Relaxed crystal structures

SbTe5 (P2/m), relaxed in r2SCAN+D4:
{"group": "P2/m", "cell": {"a": 5.903, "b": 4.48, "c": 7.242, "beta": 95.68}, "sites": [["Sb", "1a", 0, 0, 0], ["Te", "1f", 0, 0.5, 0.5], ["Te", "2m", 0.311, 0, 0.683], ["Te", "2n", 0.3071, 0.5, 0.1776]]}

NdB (Cmcm), relaxed in r2SCAN+D4:
{"group": "Cmcm", "cell": {"a": 3.7, "b": 14.008, "c": 3.178}, "sites": [["Nd", "4c", 0, 0.1234, 0.25], ["B", "4c", 0, 0.4816, 0.25]]}

NdB (R-3m), relaxed in r2SCAN+D4:
{"group": "R-3m", "cell": {"a": 3.347, "c": 23.484}, "sites": [["Nd", "6c", 0, 0, 0.083], ["B", "6c", 0, 0, 0.3332]]}

HfTe3 (P21/m), relaxed in r2SCAN+D4:
{"group": "P2_1/m", "cell": {"a": 5.901, "b": 3.932, "c": 10.269, "beta": 97.87}, "sites": [["Hf", "2e", 0.2111, 0.25, 0.3348], ["Te", "2e", 0.0689, 0.25, 0.827], ["Te", "2e", 0.5916, 0.25, 0.8317], ["Te", "2e", 0.7372, 0.25, 0.4495]]}
